Relaxed point defects in Y2HfN3 (Immm)

Each is one defect in a periodic cell, named by the atoms that it adds and removes. Nearby atoms may have rearranged, and its site needn't be the most stable one. Unless it was free, the lattice is the bulk crystal's, which may come from another functional.

O in place of one N atom (Hf9N26OY18), relaxed in r2SCAN:
54
Lattice="-10.014 0 0 5.007 -7.1398 -5.0659 -5.007 -7.1398 5.0659" pbc="T T T"
N -3.338 -7.14 -3.506
N -0.014 -7.14 -3.506
N 3.352 -7.14 -3.506
Y -6.667 -9.51 -3.364
Y -0.009 -9.51 -3.364
Y -6.667 -4.77 -3.364
Y -0.009 -4.77 -3.364
Y 1.669 -11.895 -1.689
Y -5.013 -7.14 -1.703
Y -1.663 -7.14 -1.703
Y 1.669 -7.14 -1.691
Y 1.669 -2.384 -1.689
N -8.345 -9.517 -1.539
N -4.993 -9.518 -1.535
N -1.683 -9.518 -1.535
N -8.345 -4.763 -1.539
N -4.993 -4.762 -1.535
N -1.683 -4.762 -1.535
N -6.677 -11.901 0
N -3.338 -11.871 0
N 0.001 -11.901 0
Hf -3.338 -9.667 0
Hf -10.013 -9.526 0
Hf -6.677 -9.526 0
N -6.657 -7.14 0
O -3.338 -7.14 0
N -0.019 -7.14 0
Hf -10.013 -4.754 0
Hf -6.677 -4.754 0
Hf -3.338 -4.613 0
N -6.677 -2.379 0
N -3.338 -2.409 0
N 0.001 -2.379 0
Hf -6.677 0 0
Hf -3.338 0 0
Hf 0.001 0 0
N -8.345 -9.517 1.539
N -4.993 -9.518 1.535
N -1.683 -9.518 1.535
N -8.345 -4.763 1.539
N -4.993 -4.762 1.535
N -1.683 -4.762 1.535
Y -8.345 -11.895 1.689
Y -11.677 -7.14 1.703
Y -8.345 -7.14 1.691
Y -5.013 -7.14 1.703
Y -8.345 -2.384 1.689
Y -10.023 -9.51 3.364
Y -6.667 -9.51 3.364
Y -10.023 -4.77 3.364
Y -6.667 -4.77 3.364
N -13.352 -7.14 3.506
N -10.028 -7.14 3.506
N -6.662 -7.14 3.506

One interstitial He atom (HeHf9N27Y18), relaxed in r2SCAN with the lattice free:
55
Lattice="10.0356 0 0 -5.0178 7.1589 -5.084 5.0178 7.1512 5.0732" pbc="T T T"
Hf -1.672 7.156 -5.078
N 3.346 7.21 -3.62
N -3.352 7.163 -3.52
N 0.008 7.163 -3.52
Y 0.001 4.783 -3.377
Y 6.691 4.783 -3.377
Y 0.002 9.54 -3.368
Y 3.346 9.548 -3.379
Y 6.689 9.54 -3.368
He 3.346 6.046 -1.811
Y 1.667 2.386 -1.693
Y 5.025 2.386 -1.693
Y 8.363 2.393 -1.693
Y 1.617 7.195 -1.668
Y 5.074 7.195 -1.668
Y 8.363 7.159 -1.688
Y 1.676 11.936 -1.69
Y 5.016 11.936 -1.69
Y 8.363 11.928 -1.699
N 1.624 4.744 -1.519
N 5.068 4.744 -1.519
N 8.363 4.769 -1.539
N 1.666 9.544 -1.544
N 5.025 9.544 -1.544
N 8.363 9.544 -1.542
Hf 6.698 0.02 0.004
Hf 10.029 0.02 0.004
N 3.346 2.421 0.015
N 6.693 2.389 0.005
N 10.034 2.389 0.005
Hf 6.693 4.753 0.001
Hf 10.034 4.753 0.001
N 6.693 7.17 0.004
N 10.034 7.17 0.004
N 3.346 7.267 0.032
Hf 3.346 9.535 0.014
Hf 6.696 9.549 0.002
Hf 10.031 9.549 0.002
N 3.346 11.939 0.006
N 6.695 11.92 0
N 10.032 11.92 0
Hf 3.346 4.643 0.079
N 8.363 9.549 1.542
N 1.682 4.766 1.554
N 5.009 4.766 1.554
N 8.363 4.768 1.55
N 1.676 9.548 1.553
N 5.015 9.548 1.553
Y 8.363 11.894 1.636
Y 5.016 7.16 1.695
Y 8.363 7.156 1.701
Y 11.711 7.16 1.695
N 6.685 7.159 3.536
N 10.042 7.159 3.536
N 13.381 7.16 3.521
